Relaxed point defects in AgTaP4O13 (P212121)

Each is one defect in a periodic cell, named by the atoms that it adds and removes. Nearby atoms may have rearranged, and its site needn't be the most stable one. Unless it was free, the lattice is the bulk crystal's, which may come from another functional.

One interstitial B atom (Ag8BO104P32Ta8, charge +1), loosely relaxed in r2SCAN:
153
Lattice="7.0985 -8.304 0 -7.0985 -8.304 0 0 0 -17.4578" pbc="T T T"
O 0.186 -14.223 -17.388
O -0.135 -5.791 -17.296
Ag -1.404 -10.506 -17.133
Ag -1.657 -1.986 -17.046
O 1.9 -11.963 -16.469
O -3.113 -8.859 -16.347
O 3.882 -8.719 -16.327
P -3.13 -7.404 -16.263
O -1.44 -12.623 -16.211
P 3.996 -7.259 -16.234
P -0.672 -13.858 -16.106
O 2.766 -3.445 -16.053
O 0.42 -9.229 -15.956
O 5.492 -6.85 -15.949
P -0.766 -5.638 -15.892
O -1.667 -4.393 -15.863
O -1.698 -6.872 -15.74
O 0.151 -1.545 -15.584
O -4.146 -6.738 -15.367
P 2.669 -11.703 -15.241
O 3.11 -6.588 -15.193
B -2.471 -3.38 -15.2
O 0.286 -14.025 -14.946
O 0.295 -5.705 -14.853
P -4.154 -11.521 -14.619
P 0.884 -9.446 -14.578
O 2.204 -10.35 -14.487
P 0.762 -1.247 -14.273
O 2.49 -12.765 -14.097
O -2.743 -11.183 -14.091
O -4.929 -10.244 -14.074
O -6.036 -8.071 -13.984
O -2.12 -2.839 -14.039
O 1.291 -8.143 -13.844
Ta -5.302 -6.276 -13.788
O -0.14 -10.176 -13.671
O 2.449 -4.408 -13.744
Ta 1.91 -6.287 -13.627
O -0.001 -1.729 -13.031
O -2.35 -8.78 -12.651
Ta -1.688 -10.621 -12.554
O -3.909 -6.889 -12.612
O 4.68 -8.824 -12.363
O 3.273 -6.81 -12.421
O -1.127 -12.479 -12.313
O -1.425 -14.923 -12.155
O 0.801 -14.004 -12.239
O -1.559 -6.535 -12.208
O 0.756 -5.87 -12.154
Ta -1.674 -2.34 -12.232
O -1.015 -4.167 -11.991
P -2.742 -7.533 -11.824
P -0.566 -13.715 -11.587
P 4.44 -7.484 -11.64
P -0.584 -5.539 -11.462
O 3.75 -11.118 -11.283
O -3.243 -10.943 -11.33
O -0.626 -10.15 -10.954
O -0.766 -1.904 -10.535
O -2.933 -7.727 -10.393
O 1.486 -11.14 -10.262
O -6.069 -8.414 -10.317
O 1.584 -2.61 -10.308
O 1.246 -8.585 -10.205
O 4.288 -7.534 -10.191
O -0.542 -13.621 -10.124
P 2.974 -11.634 -10.066
P -4.029 -11.462 -10.131
P 0.559 -9.861 -10.043
O -0.539 -5.672 -10.002
O 3.061 -4.608 -9.941
P 0.573 -1.443 -9.949
O -4.068 -4.774 -9.848
Ag 1.554 -6.419 -9.057
Ag 1.374 -14.718 -9.015
O 3.499 -10.747 -8.86
O -3.478 -10.625 -8.894
O -0.001 -10.154 -8.584
Ag -2.272 -6.227 -8.434
Ag 4.958 -6.025 -8.372
O 0.362 -1.679 -8.395
O -0.557 -7.828 -7.63
O 6.528 -7.754 -7.539
P -3.069 -10.958 -7.386
P 4.13 -11.033 -7.422
P -0.528 -9.266 -7.374
O 5.159 -9.832 -7.341
O -4.22 -7.259 -7.308
O 2.909 -7.19 -7.303
O 0.738 -4.828 -7.262
O -2.38 -4.054 -7.266
P -0.494 -0.892 -7.308
O 0.689 -13.144 -7.228
O -2.575 -12.316 -7.184
O -1.985 -9.83 -7.109
O 3.02 -10.646 -6.45
O -4.257 -10.515 -6.543
O 0.318 -9.733 -6.193
O 0.161 -1.36 -6.019
P 0.786 -13.299 -5.78
P -4.211 -7.097 -5.848
P 2.858 -7.074 -5.842
P 0.762 -4.963 -5.813
O 1.975 -14.239 -5.294
O -2.841 -6.691 -5.279
O 1.822 -6.021 -5.268
O 4.181 -6.586 -5.228
O -0.418 -13.959 -5.067
O 2.48 -8.363 -5.091
O -0.517 -5.465 -5.097
O 1.083 -12.015 -4.976
O -4.667 -8.328 -5.047
O 1.109 -3.691 -5.01
Ta -5.36 -10.157 -4.912
Ta 1.798 -10.192 -4.95
Ta -1.738 -14.472 -3.767
O -3.956 -10.795 -3.758
Ta -1.748 -6.13 -3.798
O 5.851 -8.072 -3.666
O -0.93 -7.891 -3.704
O -2.251 -12.585 -3.566
O 3.131 -10.695 -3.636
O -1.649 -10.22 -3.471
O -2.579 -4.392 -3.471
O 0.705 -9.682 -3.428
O 0.677 -1.317 -3.362
O -1.55 -2.2 -3.329
P -2.726 -11.258 -2.95
P -0.631 -9.161 -2.878
P 4.283 -11.315 -2.829
P -0.715 -0.944 -2.812
O -3.192 -6.844 -2.597
O 3.8 -6.481 -2.528
O -0.388 -14.301 -2.306
O -0.503 -5.659 -2.261
O 2 -13.973 -1.573
O -2.947 -11.266 -1.498
P -4.173 -6.96 -1.452
O 0.357 -12.077 -1.403
O 4.102 -11.287 -1.366
O -0.729 -8.993 -1.426
O 6.271 -9.033 -1.365
O 2.128 -8.045 -1.396
P 2.825 -6.763 -1.408
O 1.828 -5.51 -1.381
P 0.491 -13.528 -1.328
O -4.934 -8.197 -1.289
P 0.34 -5.026 -1.18
O 0.287 -3.576 -0.99
Ag 1.595 -10.15 -0.554
Ag -4.995 -10.318 -0.334
O -3.25 -6.619 -0.18
O 3.693 -6.473 -0.109

One interstitial B atom (Ag8BO104P32Ta8, charge -1), loosely relaxed in r2SCAN:
153
Lattice="7.0985 -8.304 0 -7.0985 -8.304 0 0 0 -17.4578" pbc="T T T"
B 1.495 -8.849 -17.295
O -3.63 -6.558 -17.228
Ag -1.317 -2.17 -17.135
O 1.439 -7.662 -16.968
Ag -0.121 -10.336 -16.81
P -0.409 -13.911 -16.183
O 4.324 -8.788 -16.235
P 4.184 -7.336 -16.191
P -0.653 -5.456 -16.153
O -0.875 -12.529 -16.128
O -3.006 -8.785 -16.092
P -2.998 -7.331 -15.985
O -1.397 -4.213 -15.964
O 0.696 -1.299 -15.984
O 2.653 -12.033 -15.874
O -1.514 -6.775 -15.916
O 2.896 -3.562 -15.942
O 5.593 -6.678 -15.831
O 0.731 -14.31 -15.257
O 0.567 -5.646 -15.269
O 3.25 -6.779 -15.122
O -3.729 -6.724 -14.791
P -4.176 -11.699 -14.492
P 2.684 -11.667 -14.46
P 0.431 -9.631 -14.508
P 0.786 -1.326 -14.519
O 0.936 -8.181 -14.171
O 1.737 -10.48 -14.025
O -2.866 -11.137 -13.889
O 4.035 -11.129 -13.929
O -5.905 -8.296 -13.863
Ta 1.74 -6.443 -13.883
O 1.854 -2.339 -13.941
O -0.505 -1.795 -13.801
O 2.577 -4.655 -13.678
Ta -5.324 -6.433 -13.624
O 2.295 -12.839 -13.519
O -0.474 -9.934 -13.246
O 0.417 -5.895 -12.557
O 0.276 -14.38 -12.48
O 4.649 -8.719 -12.485
Ta -1.873 -2.281 -12.523
O 2.76 -7.163 -12.384
Ta -1.944 -10.622 -12.262
O -1.29 -4.139 -12.307
O -1.131 -12.406 -12.134
O -2.714 -8.826 -12.141
O -4.266 -6.925 -12.078
O -1.875 -6.528 -12.146
O 4.979 -6.305 -12.114
P 4.066 -7.534 -11.672
P -0.779 -5.467 -11.706
P -0.854 -13.815 -11.596
P -2.963 -7.467 -11.452
O -3.545 -11.247 -11.236
O 3.727 -10.896 -11.205
O -0.616 -1.858 -11.026
O -0.936 -10.3 -10.546
O 1.411 -11.05 -10.257
O 0.896 -8.556 -10.273
O -0.545 -5.424 -10.255
O -0.595 -13.931 -10.152
O 4.022 -7.739 -10.225
P 2.932 -11.485 -10.053
O -5.855 -8.692 -10.061
O 1.36 -2.942 -10.073
O -2.91 -7.486 -9.992
P 2.867 -3.406 -9.97
P 0.469 -1.626 -9.996
O 3.024 -12.93 -9.857
P 0.384 -9.877 -9.932
O 2.947 -4.835 -9.669
Ag 1.335 -6.571 -9.085
Ag -5.518 -6.509 -9.045
O -3.608 -10.766 -8.857
O 3.385 -10.613 -8.798
O -0.275 -1.867 -8.608
O 0.149 -10.114 -8.37
Ag 4.804 -6.16 -8.42
Ag -2.027 -5.921 -8.337
O 6.475 -7.787 -7.707
O -0.587 -7.803 -7.539
P -3.065 -11.019 -7.385
O 0.656 -4.894 -7.36
P -0.689 -0.913 -7.407
O 0.999 -13.169 -7.318
P 3.931 -10.9 -7.335
P -0.599 -9.24 -7.274
O -2.418 -12.315 -7.198
O -2.089 -9.778 -7.231
O 2.818 -7.28 -7.238
O -3.929 -7.105 -7.154
O -2.515 -3.892 -7.165
O 4.918 -9.666 -7.117
O -4.259 -10.673 -6.513
O 2.766 -10.558 -6.427
O 0.146 -1.398 -6.235
O 0.051 -9.713 -5.984
P 0.851 -13.33 -5.873
P 0.634 -5.017 -5.904
P 2.743 -7.107 -5.782
P -4.167 -7.112 -5.707
O -0.448 -14 -5.381
O 1.783 -5.944 -5.303
O -0.624 -5.657 -5.29
O 1.968 -14.263 -5.203
O -4.783 -8.407 -5.149
O 4.062 -6.641 -5.142
O 0.851 -3.709 -5.113
O 0.996 -12.046 -5.025
O 2.251 -8.344 -5.003
Ta 1.621 -1.918 -4.994
Ta 1.607 -10.196 -4.84
O -2.937 -6.874 -4.817
Ta -1.675 -14.339 -3.91
O -2.128 -12.406 -3.916
O -4.115 -10.916 -3.818
O 5.873 -7.954 -3.751
Ta -1.595 -6.085 -3.676
O -2.484 -4.328 -3.73
O 3.01 -10.775 -3.65
O -1.93 -9.99 -3.486
O -1.71 -2.036 -3.453
O 0.572 -1.326 -3.481
O -0.799 -7.835 -3.433
O 0.513 -9.865 -3.281
P -2.792 -11.272 -3.097
P 4.271 -11.339 -2.983
P 6.314 -9.16 -2.903
P -0.77 -9.206 -2.726
O -0.17 -14.109 -2.625
O -0.113 -5.34 -2.586
O 4.184 -6.054 -2.399
O -2.706 -6.451 -2.057
O 2.652 -7.957 -2.003
O -2.924 -11.51 -1.664
O 2.088 -14.106 -1.64
O 4.186 -11.503 -1.52
O 6.243 -8.954 -1.459
O -4.401 -8.276 -1.517
P 3.122 -6.687 -1.49
P 0.611 -13.564 -1.441
O 0.613 -12.115 -1.289
O -0.961 -9.168 -1.28
P -3.937 -6.913 -1.288
O 2.038 -5.545 -1.335
P 0.606 -4.903 -1.303
O 0.684 -3.46 -1.068
Ag 2.501 -10.593 -0.34
O 0.079 -14.376 -0.179
Ag -4.5 -10.295 -0.221
O -0.208 -5.685 -0.196
O 3.878 -6.606 -0.098

One interstitial B atom (Ag8BO104P32Ta8, atomic moments summing to 0.7 μB), loosely relaxed in r2SCAN:
153
Lattice="7.0985 -8.304 0 -7.0985 -8.304 0 0 0 -17.4578" pbc="T T T"
O 0.205 -14.219 -17.374
O -0.055 -5.776 -17.253
Ag -1.377 -10.524 -17.116
Ag 5.39 -10.271 -17.026
O 1.861 -11.989 -16.445
O -3.158 -8.911 -16.39
O 3.762 -8.622 -16.353
P -3.111 -7.458 -16.256
O -1.372 -12.611 -16.15
P 3.952 -7.178 -16.244
P -0.643 -13.871 -16.076
O 5.469 -6.828 -15.982
O 2.781 -3.455 -16.015
O 0.442 -9.242 -15.943
P -0.773 -5.703 -15.865
O -1.628 -7.015 -15.835
O -1.733 -4.558 -15.758
O 0.302 -1.418 -15.613
B -2.448 -3.269 -15.356
P 2.705 -11.718 -15.261
O -4.055 -6.789 -15.288
O 3.119 -6.474 -15.182
O 0.312 -14.113 -14.932
O 0.29 -5.801 -14.819
P -4.141 -11.527 -14.582
P 0.921 -9.457 -14.569
O 2.215 -10.371 -14.475
P 0.833 -1.216 -14.253
O 2.487 -12.774 -14.099
O -2.714 -11.225 -14.065
O -2.158 -2.838 -14.072
O -4.858 -10.222 -14.038
O -5.966 -8.067 -13.857
O 1.346 -8.156 -13.838
O -0.13 -10.155 -13.653
Ta -5.247 -6.265 -13.743
O 2.419 -4.384 -13.696
Ta 1.915 -6.282 -13.608
O 0.025 -1.767 -13.075
O -2.364 -8.787 -12.638
Ta -1.671 -10.619 -12.544
O -3.861 -6.836 -12.536
O 4.705 -8.814 -12.406
O 3.304 -6.802 -12.425
O -1.1 -12.467 -12.277
Ta -1.689 -2.357 -12.339
O -1.393 -14.916 -12.157
O 0.832 -13.98 -12.208
O -1.492 -6.588 -12.17
O 0.792 -5.871 -12.104
O -1.016 -4.191 -12.047
P -2.709 -7.539 -11.789
P 4.472 -7.493 -11.659
P -0.54 -13.716 -11.569
P -0.566 -5.521 -11.458
O 3.705 -11.124 -11.367
O -3.233 -10.943 -11.313
O -0.606 -10.123 -10.949
O -0.789 -1.947 -10.566
O -2.887 -7.752 -10.356
O -6.089 -8.446 -10.323
O 1.568 -2.633 -10.328
O 1.493 -11.132 -10.225
O 1.266 -8.579 -10.157
O 4.32 -7.553 -10.209
O -0.525 -13.638 -10.104
P 2.999 -11.621 -10.118
P -4.045 -11.466 -10.136
P 0.57 -9.852 -10.024
O -0.547 -5.606 -9.99
P 0.527 -1.477 -9.981
O -4.054 -4.758 -9.861
O 3.063 -4.61 -9.928
Ag 1.414 -14.756 -9.051
Ag 1.528 -6.381 -9.06
O 3.594 -10.729 -8.943
O -3.526 -10.62 -8.885
O -0.026 -10.147 -8.573
Ag -2.299 -6.17 -8.449
Ag 4.975 -6.018 -8.39
O 0.32 -1.715 -8.413
O -0.613 -7.804 -7.681
O 6.529 -7.769 -7.558
P 4.095 -11.004 -7.459
P -3.106 -10.947 -7.387
P -0.582 -9.236 -7.397
O 5.143 -9.831 -7.294
O -4.219 -7.267 -7.299
O 2.917 -7.128 -7.321
P -0.499 -0.906 -7.322
O 0.641 -13.218 -7.245
O -2.595 -12.298 -7.176
O 0.703 -4.81 -7.218
O -2.467 -4.036 -7.224
O -2.032 -9.805 -7.125
O 2.913 -10.575 -6.592
O -4.286 -10.509 -6.531
O 0.244 -9.668 -6.189
O 0.165 -1.362 -6.03
P 2.877 -7.039 -5.857
P 0.782 -13.311 -5.795
P -4.205 -7.091 -5.84
P 0.765 -4.949 -5.771
O 2.023 -14.187 -5.308
O -2.825 -6.734 -5.266
O 1.895 -5.949 -5.258
O 4.218 -6.613 -5.24
O 1.052 -11.987 -5.052
O 2.444 -8.326 -5.133
O -0.378 -13.984 -5.026
Ta 1.766 -10.161 -5.025
O -4.706 -8.301 -5.032
O -0.474 -5.519 -5.041
O 1.075 -3.673 -4.961
Ta -5.376 -10.14 -4.895
Ta -1.734 -14.484 -3.752
O -3.942 -10.775 -3.77
O 3.172 -10.693 -3.824
Ta -1.75 -6.16 -3.769
O -0.921 -7.916 -3.663
O -2.264 -12.596 -3.578
O 5.83 -8.092 -3.64
O -1.622 -10.25 -3.459
O -2.59 -4.413 -3.539
O 0.733 -9.698 -3.439
O -1.545 -2.234 -3.333
O 0.663 -1.318 -3.344
P -2.727 -11.266 -2.949
P 4.244 -11.33 -2.921
P -0.6 -9.197 -2.861
P -0.738 -0.971 -2.795
O -3.199 -6.849 -2.573
O 3.794 -6.479 -2.538
O -0.412 -14.308 -2.275
O -0.58 -5.666 -2.199
O 1.987 -13.976 -1.584
O -2.96 -11.275 -1.501
O 3.944 -11.293 -1.484
O 1.792 -5.497 -1.47
O 0.348 -12.077 -1.408
O -0.683 -9.044 -1.408
O 2.126 -8.022 -1.39
P -4.196 -6.968 -1.439
P 2.805 -6.732 -1.418
P 0.484 -13.526 -1.314
O 6.234 -9.073 -1.348
O -4.964 -8.203 -1.309
P 0.316 -5.021 -1.16
O 0.265 -3.568 -1.01
Ag 1.7 -10.165 -0.527
Ag -5.105 -10.284 -0.232
O -3.301 -6.637 -0.152
O 3.644 -6.373 -0.117

One interstitial B atom (Ag8BO104P32Ta8, charge +2, atomic moments summing to 0.7 μB), loosely relaxed in r2SCAN:
153
Lattice="7.0985 -8.304 0 -7.0985 -8.304 0 0 0 -17.4578" pbc="T T T"
O -3.444 -6.526 -17.296
O 3.589 -6.333 -17.242
Ag -1.329 -10.695 -17.086
Ag -2.247 -2.761 -16.845
O 3.926 -8.765 -16.524
O 0.484 -1.555 -16.367
P -0.587 -13.99 -16.181
O -3.029 -8.859 -16.249
P -2.948 -7.41 -16.074
P 4.074 -7.362 -16.129
O 2.819 -3.611 -16.067
O -1.309 -12.74 -15.961
O 2.844 -11.826 -15.963
O 0.576 -9.488 -16.045
O 5.617 -6.988 -15.952
P -0.513 -5.71 -15.963
O -1.434 -6.992 -15.897
O -1.141 -4.488 -15.472
O 0.682 -14.226 -15.387
O 0.805 -6.152 -15.382
O -3.712 -6.839 -14.901
O 3.391 -6.925 -14.85
P 0.559 -1.397 -14.839
P 0.629 -9.59 -14.581
P 2.765 -3.415 -14.617
P 2.711 -11.697 -14.503
O -5.996 -8.338 -14.431
O 1.542 -2.443 -14.232
O -0.754 -1.664 -14.128
O 1.487 -10.81 -14.046
O -3.137 -11.037 -13.945
O -0.716 -9.884 -13.91
O 1.217 -8.363 -13.866
O 3.911 -11.007 -13.839
Ta -5.347 -6.518 -13.815
O 2.45 -4.655 -13.761
O 2.439 -12.996 -13.72
Ta 1.822 -6.515 -13.663
O 0.285 -14.365 -12.678
O 0.289 -5.962 -12.653
O -1.083 -12.314 -12.461
Ta -1.905 -10.524 -12.517
Ta 5.236 -10.474 -12.529
O -2.566 -8.699 -12.37
O 4.642 -8.616 -12.425
O -1.187 -4.006 -12.406
O -4.372 -7.087 -12.258
O -2.091 -6.274 -12.234
O 2.813 -7 -12.1
O 5.037 -6.194 -12.132
P -0.771 -13.661 -11.78
P -0.858 -5.379 -11.782
P -3.002 -7.428 -11.607
P 4.203 -7.411 -11.546
O -3.297 -11.067 -11.217
O 3.893 -10.881 -11.158
O -0.467 -1.724 -11.203
O -0.606 -10.081 -11.082
O -0.429 -13.621 -10.354
O 1.536 -10.993 -10.346
O -0.578 -5.384 -10.343
O 1.501 -2.801 -10.255
O 1.177 -8.465 -10.239
O -2.946 -7.512 -10.152
P 3.013 -11.483 -10.064
P 0.539 -9.772 -10.132
O -5.793 -8.554 -10.119
O 4.324 -7.615 -10.107
P 0.58 -1.513 -10.111
P -4.104 -11.585 -10.032
O 3.068 -12.936 -9.92
O 3.056 -4.72 -9.791
Ag 1.549 -14.719 -9.077
Ag 1.508 -6.46 -9.042
O -3.613 -10.674 -8.829
O 3.434 -10.647 -8.787
O -0.05 -10.097 -8.683
O -0.188 -1.828 -8.744
Ag -2.052 -5.993 -8.451
Ag -1.977 -14.259 -8.423
O 6.558 -7.784 -7.735
O -0.481 -7.747 -7.708
P -0.555 -9.188 -7.48
P -0.592 -0.918 -7.497
P 4.067 -10.965 -7.367
P -2.995 -10.921 -7.39
O 0.728 -13.261 -7.277
O -2.049 -9.655 -7.255
O 0.858 -4.916 -7.298
O -2.332 -12.206 -7.208
O 5.038 -9.721 -7.17
O -3.977 -7.078 -7.183
O 3.185 -7.07 -7.158
O -2.369 -3.955 -7.248
O 2.913 -10.667 -6.42
O -4.144 -10.576 -6.445
O 0.211 -9.718 -6.271
O 0.271 -1.415 -6.331
P 0.752 -13.34 -5.819
P 0.845 -4.996 -5.842
P 2.943 -7.071 -5.714
P -4.166 -7.02 -5.732
O 1.985 -14.164 -5.223
O -0.448 -14.079 -5.154
O 2.005 -5.89 -5.206
O -0.419 -5.606 -5.182
O 0.907 -12.006 -5.054
O -4.744 -8.298 -5.082
O 2.297 -8.345 -5.136
O 1.028 -3.665 -5.084
Ta 1.637 -10.181 -5.003
Ta -5.412 -10.14 -5.021
O -2.886 -6.688 -4.918
O 4.196 -6.827 -4.827
O -2.252 -12.416 -3.914
Ta -1.649 -14.27 -3.657
O -4.097 -10.758 -3.708
O 3.006 -10.694 -3.713
Ta -1.608 -5.947 -3.72
O -2.35 -4.117 -3.733
O -1.834 -9.958 -3.511
O 0.524 -1.378 -3.474
O 0.578 -9.703 -3.438
O -0.831 -7.697 -3.39
P -2.755 -11.188 -3.108
O 5.252 -10.078 -3.072
O 6.105 -7.772 -2.952
P 4.178 -11.248 -2.919
P -0.68 -9.111 -2.785
P -0.636 -0.901 -2.621
O -0.172 -13.558 -2.544
O -0.201 -5.044 -2.434
O -2.833 -6.301 -2.187
O 4.084 -6.029 -2.168
O -2.767 -11.46 -1.661
O 2.022 -13.975 -1.483
O 3.885 -11.527 -1.506
O -4.486 -8.144 -1.523
O 2.234 -7.669 -1.507
P 0.614 -13.301 -1.269
O -0.749 -9.144 -1.324
P -3.976 -6.789 -1.315
P 2.957 -6.43 -1.234
O 1.982 -5.14 -1.195
P 0.474 -4.748 -1.132
O -0.37 -1.081 -1.127
O 0.726 -11.907 -0.847
O 0.491 -3.29 -0.688
Ag 1.997 -9.897 -0.491
Ag -4.169 -10.234 -0.316
O -0.128 -14.251 -0.228
O -0.24 -5.654 -0.087
B -0.282 -2.138 -0.084

One interstitial Cu atom (Ag8CuO104P32Ta8, charge +1), loosely relaxed in r2SCAN:
153
Lattice="7.0985 -8.304 0 -7.0985 -8.304 0 0 0 -17.4578" pbc="T T T"
O -3.533 -6.545 -17.269
O 3.512 -6.385 -17.271
Cu -0.131 -0.837 -17.349
Ag -1.287 -10.557 -17.096
Ag -2.009 -2.676 -17.058
O -2.971 -8.932 -16.505
O 4.769 -8.479 -16.457
O 2.829 -11.498 -16.159
P -2.946 -7.515 -16.148
P 4.247 -7.16 -16.095
O 2.721 -3.431 -16.066
P -0.316 -13.756 -16.026
P -0.488 -5.767 -16.03
O -1.463 -7.016 -15.945
O -1.176 -4.488 -15.852
O -0.376 -12.312 -15.802
O 0.633 -9.257 -15.84
O -1.711 -14.428 -15.707
O 0.72 -0.995 -15.737
O 0.72 -14.541 -15.241
O 0.631 -6.101 -15.068
O -3.699 -7.11 -14.892
O 3.294 -7.089 -14.919
P 2.838 -11.549 -14.691
P 2.845 -3.338 -14.613
P 0.732 -9.495 -14.396
P 0.782 -1.217 -14.279
O 2.631 -12.937 -14.063
O -2.951 -11.031 -14.069
O 4.128 -10.99 -14.056
O 1.711 -10.681 -13.992
O 2.666 -4.664 -13.859
O 1.745 -2.404 -13.915
O -0.563 -9.941 -13.703
Ta -5.119 -6.429 -13.677
O 1.244 -8.289 -13.574
Ta 1.936 -6.455 -13.59
O -0.526 -1.656 -13.631
O -5.799 -8.287 -13.533
O 0.651 -13.991 -12.503
Ta -1.909 -10.602 -12.488
Ta -1.93 -2.333 -12.46
O -1.256 -12.453 -12.402
O -1.265 -4.185 -12.405
O -2.636 -8.788 -12.345
O 4.519 -8.811 -12.265
O 0.675 -5.703 -12.339
O -3.961 -6.726 -12.169
O 5.55 -6.606 -12.182
O 3.12 -6.82 -12.123
O -1.524 -6.641 -12.143
P -0.643 -13.692 -11.715
P -0.668 -5.397 -11.652
P -2.752 -7.474 -11.549
P 4.383 -7.473 -11.511
O 3.618 -11.195 -11.361
O -3.404 -11.126 -11.284
O -0.691 -10.202 -10.972
O -0.77 -2.012 -10.882
O -0.466 -13.586 -10.263
O -6.083 -8.586 -10.285
O 1.111 -8.527 -10.26
O 1.448 -11.064 -10.177
O -0.587 -5.253 -10.194
O 1.441 -2.802 -10.243
P 2.925 -11.61 -10.067
P 0.469 -9.822 -10.061
O -2.754 -7.599 -10.095
O 4.45 -7.543 -10.056
P -4.16 -11.583 -10.042
P 0.43 -1.596 -10.038
O 2.939 -13.033 -9.744
O 3.002 -4.702 -9.721
Ag 1.408 -14.845 -9.086
O 3.636 -10.683 -8.989
Ag 1.364 -6.396 -9.05
O -3.612 -10.622 -8.897
O -0.125 -10.048 -8.602
O -0.055 -1.843 -8.546
Ag -1.963 -14.233 -8.351
Ag -2.138 -5.941 -8.372
O -0.548 -7.678 -7.681
O 6.606 -7.807 -7.564
P 4.022 -10.931 -7.463
O 0.633 -13.244 -7.369
P -3.051 -10.868 -7.429
P -0.65 -9.114 -7.432
P -0.601 -0.945 -7.353
O 2.997 -6.923 -7.281
O 0.587 -4.795 -7.269
O -2.327 -12.119 -7.237
O 4.975 -9.684 -7.206
O -2.157 -9.564 -7.242
O -4.116 -7.075 -7.244
O -2.451 -3.914 -7.183
O 2.737 -10.602 -6.717
O -4.253 -10.606 -6.53
O 0.097 -9.632 -6.208
O 0.127 -1.516 -6.141
P 0.631 -13.315 -5.911
P -4.314 -7.046 -5.791
P 2.757 -7.008 -5.837
P 0.596 -4.974 -5.821
O 1.743 -14.272 -5.284
O -0.646 -13.884 -5.254
O 2.414 -8.393 -5.271
O 1.559 -6.131 -5.298
O 0.909 -11.989 -5.165
O -4.807 -8.362 -5.155
Ta 1.643 -10.182 -5.11
O -0.72 -5.414 -5.144
Ta -5.406 -10.213 -4.973
O -3.071 -6.653 -4.971
O 3.928 -6.499 -4.967
O 1.066 -3.751 -4.992
O 3.071 -10.787 -3.967
Ta -1.75 -14.385 -3.761
O 5.919 -7.978 -3.821
O -4.009 -10.742 -3.735
O -0.974 -7.867 -3.67
Ta -1.764 -6.09 -3.678
O -2.319 -12.535 -3.528
O -1.676 -10.182 -3.471
O 0.689 -9.662 -3.502
O -1.693 -2.062 -3.466
O -2.558 -4.335 -3.373
O 0.613 -1.362 -3.432
P 4.155 -11.212 -2.976
P 6.335 -9.188 -2.977
P -2.766 -11.188 -2.939
P -0.619 -9.147 -2.881
O -0.19 -14.12 -2.523
O -0.308 -5.624 -2.393
O -2.994 -6.692 -2.204
O 4.196 -6.488 -2.183
O 3.814 -11.006 -1.562
O -2.936 -11.18 -1.477
O 6.185 -8.923 -1.534
O 2.037 -5.501 -1.547
O 2.048 -13.84 -1.443
P 0.517 -13.418 -1.377
O -0.641 -9.015 -1.423
O 2.337 -8.037 -1.392
O 0.399 -11.961 -1.319
O -4.952 -8.073 -1.316
P -4.161 -6.845 -1.25
P 3.002 -6.746 -1.279
P 0.535 -5.07 -1.257
O 0.434 -3.627 -1.027
Ag -4.899 -10.307 -0.437
Ag 1.69 -10.09 -0.422
O -0.055 -14.177 -0.087
O 0.151 -5.976 -0.01
